Relaxed structures: amorphous Zn40In28Sn25Ga7 oxide

A learned potential made each cell by melting and quenching, and DFT then relaxed it at 0 K.

A cell of the glass, with its volume free (Ga3In11O57Sn10Zn16), relaxed in r2SCAN+rVV10:
97
Lattice="10.7444 0 0 0 10.7444 0 0 0 10.7444" pbc="T T T"
Zn 6.387 5.122 0.344
O 4.199 0.158 0.623
O 7.795 3.912 0.735
O 5.033 6.396 0.856
O 2.711 2.546 0.991
In 6.283 8.232 1.075
O 2.607 8.599 1.107
Zn 0.728 8.858 1.061
O 0.06 3.896 1.18
O 2.415 5.616 1.392
O 7.881 6.942 1.37
O 0.306 0.141 1.45
Zn 2.306 0.644 1.452
O 6.919 10.172 1.639
O 5.471 2.064 1.816
Ga 9.156 3.918 1.993
O 10.439 7.537 2.048
Sn 1.824 3.895 2.296
In 3.606 7.163 2.308
Sn 5.166 0.045 2.486
O 8.728 2.167 2.629
O 5.068 8.728 2.792
Ga 6.855 2.367 2.971
Sn 10.298 0.86 3.196
Sn 8.747 7.023 3.166
O 3.287 0.228 3.269
O 0.947 2.315 3.379
Ga 0.87 7.028 3.425
O 9.083 5.067 3.458
O 3.362 3.495 3.687
O 1.15 5.246 3.762
O 2.286 8.062 3.758
O 4.531 6.228 3.895
O 6.244 0.897 4.029
O 6.474 3.744 4.113
O 9.005 10.335 4.067
O 0.808 10.456 4.343
Zn 2.588 1.926 4.49
O 7.44 7.662 4.482
Zn 5.53 7.753 4.547
Sn 4.734 4.509 4.744
O 10.201 7.325 4.658
Sn 2.633 9.738 4.882
In 7.791 0.685 5.399
In 10.546 5.14 5.379
O 8.803 2.53 5.558
In 10.335 9.312 5.647
O 4.208 8.658 5.674
Zn 7.535 4.001 5.809
O 3.023 0.742 5.9
O 6.008 5.435 6.132
Zn 7.918 7.093 6.31
O 0.803 3.548 6.389
O 3.877 3.821 6.522
O 8.816 5.376 6.513
O 1.54 9.054 6.579
O 9.393 0.142 6.782
O 1.236 6.242 6.83
Zn 5.297 9.611 6.957
O 6.633 0.231 7.106
In 10.002 2.258 7.225
Zn 3.064 7.849 7.299
O 9.487 8.189 7.275
O 6.754 8.316 7.255
Sn 2.224 4.599 7.389
O 6.738 3.223 7.626
In 2.519 0.676 7.918
Sn 5.44 4.687 7.958
Zn 5.733 1.608 8.057
O 3.879 5.975 8.073
In 8.255 9.746 8.147
O 3.771 9.721 8.157
O 0.681 1.427 8.385
In 0.411 7.551 8.41
Zn 8.663 5.247 8.47
O 3.954 1.929 8.753
O 9.432 3.481 8.904
Zn 6.352 7.603 8.972
O 6.848 5.746 9.08
O 1.872 4.482 9.321
O 2.363 7.628 9.281
O 8.765 0.706 9.587
O 9.997 6.177 9.576
Zn 7.944 2.685 9.85
In 10.728 0.303 10.01
O 6.325 1.605 9.985
O 4.855 4.155 10.022
Zn 0.09 4.375 10.05
O 7.734 8.775 9.967
O 10.559 8.905 10.045
O 2.028 0.022 10.058
O 5.155 8.526 10.105
Sn 3.364 9.295 10.123
In 3.317 5.807 10.229
Zn 7.322 0.074 10.707
Sn 4.477 2.203 10.722
Zn 9.161 7.569 10.684

A cell of the glass, with its volume free (Ga3In11O57Sn10Zn16), relaxed in r2SCAN+rVV10:
97
Lattice="10.7202 0 0 0 10.7202 0 0 0 10.7202" pbc="T T T"
O 10.57 10.692 0.018
O 3.988 7.021 0.207
O 8.119 2.033 0.283
O 9.728 7.216 0.26
O 4.89 2.601 0.519
Zn 2.096 5.956 0.467
Sn 8.141 5.967 0.538
O 6.304 4.994 0.616
O 0.219 2.954 0.836
O 4.798 9.875 0.792
In 9.248 9.235 0.923
O 6.998 7.533 1.034
Zn 6.654 3.047 1.132
Sn 3.241 8.616 1.308
Zn 0.722 1.021 1.36
In 3.288 3.282 1.77
O 2.514 1.437 1.933
O 8.693 4.593 1.858
In 5.413 6.413 2.023
O 1.94 7.083 2.068
O 7.69 10.056 2.342
O 1.945 9.714 2.38
Zn 5.784 9.851 2.549
O 3.99 5.041 2.557
In 10.382 3.427 2.78
O 10.011 8.757 2.797
O 4.558 8.189 2.88
Zn 8.17 1.193 2.967
O 10.14 1.289 2.954
O 6.941 2.805 3.152
O 1.656 3.806 3.231
Ga 2.889 0.304 3.328
Ga 0.942 8.199 3.328
O 4.712 0.435 3.519
Ga 7.701 4.509 3.513
O 6.684 5.98 3.638
In 2.441 5.683 3.782
In 8.515 9.271 4.193
O 9.346 4.389 4.327
O 0.556 6.498 4.269
O 7.579 0.455 4.748
O 2.064 8.758 4.749
Zn 0.106 0.558 4.761
O 2.044 0.968 4.832
In 5.581 1.807 4.815
Zn 2.21 2.904 4.935
Zn 3.886 8.233 4.865
O 4.098 3.393 5.159
Zn 6.463 6.975 5.311
O 3.541 6.309 5.415
O 8.257 7.687 5.489
O 10.153 2.114 5.638
O 5.546 8.646 5.62
O 10.15 9.66 5.619
Sn 10.457 5.36 5.725
O 1.371 4.226 6.096
Zn 1.016 8.492 6.341
In 8.388 1.522 6.399
O 6.668 2.624 6.386
O 4.537 0.735 6.529
O 6.134 5.476 6.505
Sn 4.168 4.842 6.614
Zn 2.69 0.316 6.656
O 9.198 4.47 6.996
O 10.712 6.911 7.006
Zn 0.411 2.63 7.16
In 8.896 8.729 7.183
In 5.604 9.862 7.29
O 1.045 0.714 7.539
O 7.672 10.417 7.533
O 2.412 9.061 7.65
Zn 5.389 2.251 7.821
Sn 7.584 5.118 7.835
O 3.833 3.389 8.078
O 4.081 5.967 8.333
O 8.261 6.988 8.428
O 8.979 1.849 8.512
O 10.408 8.905 8.669
O 0.538 3.44 8.845
O 5.073 8.597 8.816
O 6.5 3.866 8.88
Sn 3.257 7.684 8.945
Sn 10.325 6.867 9.044
O 5.73 0.802 9.103
Sn 1.184 10.309 9.203
Zn 2.281 2.875 9.329
O 1.511 6.515 9.424
Sn 7.671 0.7 9.479
O 9.036 4.942 9.727
O 2.551 1.017 9.798
In 4.752 4.523 9.851
Sn 9.715 3.041 10.019
O 7.808 9.632 10.213
O 2.288 8.962 10.28
Zn 6.1 8.696 10.429
Zn 4.3 0.821 10.584
O 2.815 4.259 10.695

A cell of the glass, with its volume free (Ga3In11O57Sn10Zn16), relaxed in r2SCAN+rVV10:
97
Lattice="10.6741 0 0 0 10.6741 0 0 0 10.6741" pbc="T T T"
Zn 6.102 4.914 0.01
Zn 8.648 8.651 0.113
O 1.908 6.24 0.255
O 2.022 0.651 0.406
In 3.764 7.023 0.521
In 6.313 10.604 0.524
Zn 9.723 5.511 0.625
O 3.725 9.176 0.611
Ga 0.164 0.336 0.702
O 5.727 6.641 0.782
Zn 4.3 1.841 1.245
O 7.832 5.001 1.202
In 7.523 2.93 1.42
O 5.458 3.487 1.547
O 0.64 9.155 1.47
O 8.566 7.71 1.821
Ga 2.456 9.262 1.992
O 5.674 0.57 2.335
O 0.113 1.177 2.34
O 10.616 5.249 2.337
Sn 7.051 6.563 2.433
O 8.294 10.385 2.544
O 3.175 2.57 2.589
O 3.053 7.543 2.635
O 8.573 2.952 3.105
In 1.542 6.205 3.248
O 6.038 8.247 3.224
In 9.643 8.827 3.19
Sn 4.55 3.967 3.321
O 2.466 10.401 3.395
Sn 1.65 1.682 3.48
O 5.531 5.7 3.508
Zn 9.22 1.205 3.563
Sn 6.662 10.099 3.787
Sn 9.701 4.428 3.984
O 8.296 6.028 4.019
Zn 4.501 7.402 4.102
O 3.018 4.925 4.173
O 0.678 8.113 4.186
O 0.653 3.1 4.368
O 5.372 2.69 4.572
O 10.45 10.585 4.754
O 8.185 8.852 4.912
Ga 1.52 9.816 4.919
O 0.511 5.552 5.003
O 7.779 0.831 5.093
O 5.202 10.252 5.171
O 2.288 1.12 5.413
Zn 4.247 1.322 5.43
O 8.923 3.57 5.591
Zn 1.841 4.173 5.729
In 7.052 2.754 5.863
In 7.581 6.762 5.867
O 4.033 7.103 5.958
In 0.256 7.218 6.213
Sn 9.043 10.261 6.23
Zn 4.576 5.302 6.319
O 6.464 4.924 6.387
O 1.843 8.992 6.485
O 3.545 3.834 6.887
O 9.264 6.022 6.904
Zn 1.252 1.703 6.989
O 5.367 1.632 7.137
O 6.569 8.109 7.093
In 5.934 10.177 7.134
O 9.809 8.672 7.193
Zn 9.746 4.004 7.303
O 0.929 3.576 7.418
O 10.331 0.704 7.557
O 1.651 6.511 7.643
Sn 3.118 7.896 7.595
O 7.82 0.034 7.82
O 8.242 2.855 7.983
Zn 7.04 4.366 8.187
O 4.343 9.447 8.281
O 2.637 1.252 8.402
Sn 4.166 2.702 8.462
Zn 0.192 9.613 8.472
Zn 9.204 6.322 8.761
O 4.134 6.83 9.033
In 6.097 7.533 9.025
Sn 8.908 1.29 9.076
In 1.551 5.028 9.09
O 7.34 5.933 9.237
O 1.848 8.943 9.192
O 5.623 3.722 9.298
O 10.215 4.746 9.539
Sn 3.198 10.408 9.695
O 2.872 3.58 9.837
Zn 1.489 2.312 9.959
O 6.901 9.062 10.112
O 9.709 10.182 10.081
O 4.697 1.03 10.204
O 9.854 7.306 10.201
O 10.373 1.953 10.316
O 7.598 1.498 10.641
Zn 0.907 7.866 10.624

A cell of the glass, with its volume free (Ga2In12O57Sn10Zn16), relaxed in r2SCAN+rVV10:
97
Lattice="10.7008 0 0 0 10.7008 0 0 0 10.7008" pbc="T T T"
In 8.627 8.728 0.143
O 6.552 2.252 0.245
O 0.099 9.001 0.343
O 8.957 6.697 0.474
O 8.435 10.669 0.726
O 4.045 6.817 0.832
O 6.193 4.683 0.925
O 6.782 8.141 1.129
Sn 2.386 2.541 1.271
O 3.276 4.383 1.33
O 4.224 1.732 1.415
Zn 9.344 3.401 1.564
O 4.326 9.27 1.676
In 7.364 6.158 1.796
In 0.07 6.754 1.78
Ga 0.782 9.836 1.815
O 1.957 0.559 1.93
Sn 5.901 2.741 2.112
O 0.428 2.765 2.102
Ga 3.336 7.795 2.248
O 1.58 8.27 2.444
Zn 8.331 0.754 2.454
O 7.926 2.615 2.609
O 9.167 5.195 2.695
Zn 6.459 8.829 2.943
In 3.979 0.227 3.013
O 1.303 5.553 3.106
O 9.529 7.881 3.145
O 10.418 0.016 3.21
O 2.663 2.772 3.415
O 5.185 4.211 3.437
O 5.688 1.317 3.538
Sn 3.205 4.743 3.505
Zn 10.621 4.324 3.748
O 6.689 6.946 3.674
O 7.747 10.074 3.681
Sn 1.083 1.527 3.757
O 3.618 6.809 3.779
O 5.121 9.434 4.258
In 8.593 6.417 4.524
Sn 9.488 9.4 4.528
O 2.408 0.187 4.552
Zn 1.454 6.812 4.723
O 10.7 2.771 4.874
Zn 6.349 0.232 4.957
Zn 6.017 4.244 5.17
In 4.977 7.614 5.265
O 0.64 8.606 5.327
O 2.535 5.064 5.455
O 10.46 5.834 5.46
O 7.64 5.04 5.732
O 8.858 0.106 5.926
O 8.662 8.12 5.87
Zn 9.797 1.688 6.289
O 5.04 3.033 6.289
Sn 1.942 9.87 6.308
O 3.435 8.555 6.443
Zn 0.71 4.418 6.482
O 5.158 5.868 6.456
O 0.764 0.735 6.737
O 5.96 0.29 6.865
O 6.248 8.218 7.131
In 3.746 4.433 7.202
Zn 8.676 4.392 7.185
In 10.171 7.447 7.172
O 9.973 3.127 7.539
In 7.709 9.92 7.488
O 1.964 3.404 7.552
O 3.088 0.336 7.786
Sn 6.64 6.293 7.789
In 6 2.296 7.94
In 4.635 9.602 7.875
O 1.017 8.749 7.993
O 0.578 5.886 8.133
O 8.635 6.256 8.113
O 7.016 4.242 8.286
Sn 1.696 1.634 8.358
O 7.78 1.269 8.575
O 9.018 8.949 8.755
O 3.17 5.644 8.992
O 4.621 3.514 9.117
Zn 9.391 2.197 9.241
Zn 10.699 9.867 9.225
In 1.969 7.351 9.284
Zn 1.514 4.551 9.416
O 0.176 0.99 9.477
O 3.547 8.685 9.48
O 6.078 9.735 9.537
O 5.791 6.566 9.606
Zn 9.778 5.657 9.7
O 1.953 2.794 10.068
Zn 7.282 3.835 10.156
Zn 6.979 0.562 10.323
O 9.248 3.825 10.371
Sn 4.471 5.065 10.467
O 0.925 6.096 10.681
Sn 5.124 8.33 10.658

A cell of the glass, with its volume free (Ga3In11O57Sn10Zn16), relaxed in r2SCAN+rVV10:
97
Lattice="10.7622 0 0 0 10.7622 0 0 0 10.7622" pbc="T T T"
O 7.737 3.613 0.349
O 7.635 6.626 0.259
Zn 2.283 2.928 0.664
O 8.553 0.087 0.82
O 10.254 5.754 0.83
Sn 1.505 5.949 0.803
O 10.555 2.207 0.9
Zn 6.309 5.056 1.062
O 10.603 8.728 1.05
In 4.489 10.75 1.13
Sn 10.488 0.147 1.193
In 7.418 1.741 1.404
Zn 9.223 7.373 1.431
Zn 4.303 7.654 1.647
O 3.211 1.684 1.695
O 5.589 9.037 1.739
O 1.38 4.279 2.109
O 2.566 6.945 2.177
O 3.038 9.631 2.328
Zn 1.318 8.815 2.357
O 5.816 1.065 2.469
Sn 10.304 3.42 2.512
O 5.891 6.548 2.548
O 5.634 4.032 2.626
O 8.555 2.539 2.978
O 0.257 10.632 3.025
In 4.432 2.468 3.111
O 8.912 7.72 3.32
In 6.811 8.281 3.292
O 9.488 4.809 3.746
O 7.587 10.079 3.805
Ga 5.637 5.342 3.945
O 0.628 2.577 4.005
Zn 1.822 4.08 4.117
Zn 3.166 10.208 4.095
Zn 2.552 7.057 4.159
O 0.839 8.194 4.209
In 9.554 9.716 4.176
Zn 6.441 0.668 4.296
Ga 8.141 3.547 4.598
O 4.435 0.795 4.719
In 10.167 6.563 4.738
O 3.647 3.454 4.833
O 4.269 6.223 4.877
O 6.968 4.946 5.135
O 1.441 5.683 5.087
O 6.937 2.228 5.21
O 3.266 8.598 5.388
O 1.819 0.391 5.458
O 9.481 0.563 5.511
O 6.655 7.967 5.538
Sn 0.207 1.801 5.831
Sn 3.309 1.785 6.036
O 9.937 8.668 6.011
O 9.358 3.126 6.113
Zn 3.131 5.099 6.183
In 1.278 9.156 6.161
Sn 4.865 7.7 6.353
O 1.766 3.025 6.544
O 9.081 6.292 6.561
In 7.964 1.338 6.807
Zn 6.869 5.486 7.012
Sn 8.345 8.222 7.159
Zn 9.505 4.583 7.324
O 4.904 5.875 7.374
O 7.518 10.107 7.473
O 3.537 0.929 7.768
O 0.292 1.156 7.774
O 6.045 1.81 7.791
O 4.552 8.821 7.937
O 2.524 5.281 7.995
O 7.016 7.15 8.203
O 1.637 9.279 8.182
Zn 1.509 3.753 8.415
O 7.728 4.37 8.386
In 5.305 10.722 8.642
Sn 1.896 0.454 8.888
O 8.491 1.649 8.985
O 10.422 4.19 8.997
O 9.312 8.552 8.975
Sn 4.043 5.491 9.258
Sn 6.711 2.867 9.371
Zn 3.215 8.466 9.363
Zn 10.334 2.188 9.477
In 8.345 10.336 9.54
O 1.76 2.315 9.678
Zn 0.309 8.566 9.737
Ga 6.478 7.682 9.905
O 5.458 4.357 10.035
O 6.47 9.499 9.963
O 3.489 10.354 10.031
In 8.872 5.132 10.099
O 1.777 7.354 10.149
O 0.326 10.683 10.101
O 4.68 7.125 10.305
O 5.982 1.358 10.521
O 2.807 4.734 10.698

A cell of the glass, with its volume free (Ga3In11O57Sn10Zn16), relaxed in r2SCAN+rVV10:
97
Lattice="10.8884 0 0 0 10.8884 0 0 0 10.8884" pbc="T T T"
O 1.588 9.429 0.136
In 2.866 3.54 0.179
O 7.504 9.032 0.269
O 0.916 4.278 0.531
O 8.776 3.927 0.646
O 7.038 6.252 0.625
Zn 7.478 2.437 0.72
O 4.473 7.982 0.947
Sn 0.253 8.169 0.992
O 2.243 1.595 1.068
In 3.418 9.654 1.175
O 9.996 6.38 1.278
Zn 6.302 8.002 1.344
Zn 3.608 6.429 1.576
O 1.664 6.962 1.837
O 4.081 3.427 1.985
Sn 8.312 5.347 2.008
Sn 0.6 5.251 2.195
O 7.589 1.359 2.311
Zn 3.776 1.559 2.292
O 10.132 9.159 2.367
Zn 6.532 10.787 2.521
O 4.589 10.706 2.645
O 2.077 9.851 2.843
O 6.938 4.211 2.947
O 6.683 8.98 3.039
O 9.925 4.626 3.318
O 4.594 6.138 3.346
O 8.093 6.76 3.432
Zn 8.562 8.65 3.353
O 1.988 4.684 3.472
Sn 5.036 4.151 3.557
In 0.251 10.383 3.659
Zn 7.466 2.483 3.832
O 3.141 1.38 4.175
Zn 5.615 7.933 4.244
O 0.142 1.453 4.256
O 5.577 2.358 4.434
Sn 3.324 10.216 4.401
In 1.733 2.877 4.506
O 3.804 8.327 4.662
In 2.963 6.291 4.912
O 9.2 9.962 4.864
Ga 9.872 4.301 5.147
O 8.661 2.91 5.232
O 3.852 4.261 5.231
Zn 7.613 6.213 5.158
O 1.482 10.076 5.468
In 9.581 1.189 5.749
O 1.102 6.725 5.663
Ga 4.379 1.813 5.81
O 6.97 8.021 5.828
O 0.628 3.977 5.9
O 6.682 4.861 6.107
O 4.237 10.819 6.216
O 9.167 5.584 6.303
Zn 1.263 8.446 6.416
O 2.555 2.18 6.48
O 4.307 6.585 6.703
Sn 8.454 9.193 6.682
Zn 1.498 0.574 6.814
Sn 4.868 4.667 7.013
O 10.236 8.496 7.249
O 8.579 0.212 7.287
O 5.138 2.694 7.301
O 0.036 1.778 7.395
In 10.731 6.36 7.578
Zn 5.912 7.542 7.55
Sn 1.495 3.379 7.732
Ga 7.869 4.834 7.704
O 3.068 4.664 8.035
O 8.167 3.094 8.258
O 1.505 7.578 8.311
O 2.101 10.43 8.321
O 7.497 8.562 8.371
Sn 4.116 10.219 8.363
O 5.896 0.121 8.475
O 6.119 5.485 8.545
O 0.282 4.613 8.663
O 4.516 8.326 8.727
In 9.428 1.442 8.88
In 6.352 2.134 8.888
O 8.939 5.852 8.93
In 3.241 6.629 8.863
Zn 0.411 9.221 8.985
O 2.17 2.398 9.387
Zn 7.093 10.176 9.744
O 10.797 0.199 9.795
O 7.823 1.094 10.135
In 8.267 7.441 10.053
O 10.243 8.094 10.142
Sn 1.799 0.597 10.266
Zn 10.088 4.583 10.27
O 3.78 10.864 10.313
Zn 5.798 5.047 10.492
O 5.822 3.13 10.619
O 3.767 5.476 10.687
